Relaxed structures from a DFT study of a free-standing (001) film of 3 cation layers cut from tetragonal (P42/nmc) ZrO2; indexed on a 3.6 × 3.6 × 5.2 Å cell, bare

They can include metastable forms, forms that only their symmetry keeps from distorting, and reference structures, such as a clean host or a free molecule. Many lattices were held, and may come from another functional. Learned potentials proposed many of the starting structures, and made any amorphous part.

A film (12 O and 6 Zr atoms), relaxed in r2SCAN+rVV10:
18
Lattice="5.0837 0 0 0 5.0837 0 0 0 21.2" pbc="T T F"
O 1.209 1.242 7.012
O 3.751 3.783 7.012
Zr 5.022 2.512 7.943
Zr 2.481 5.054 7.943
O 3.748 1.244 8.862
O 1.206 3.787 8.862
O 1.205 1.247 9.653
O 3.747 3.788 9.653
Zr 2.477 2.514 10.6
Zr 5.019 5.056 10.6
O 3.753 1.248 11.546
O 1.211 3.79 11.546
O 1.216 1.253 12.339
O 3.758 3.794 12.339
Zr 5.035 2.53 13.256
Zr 2.493 5.072 13.256
O 3.763 1.258 14.188
O 1.221 3.8 14.188
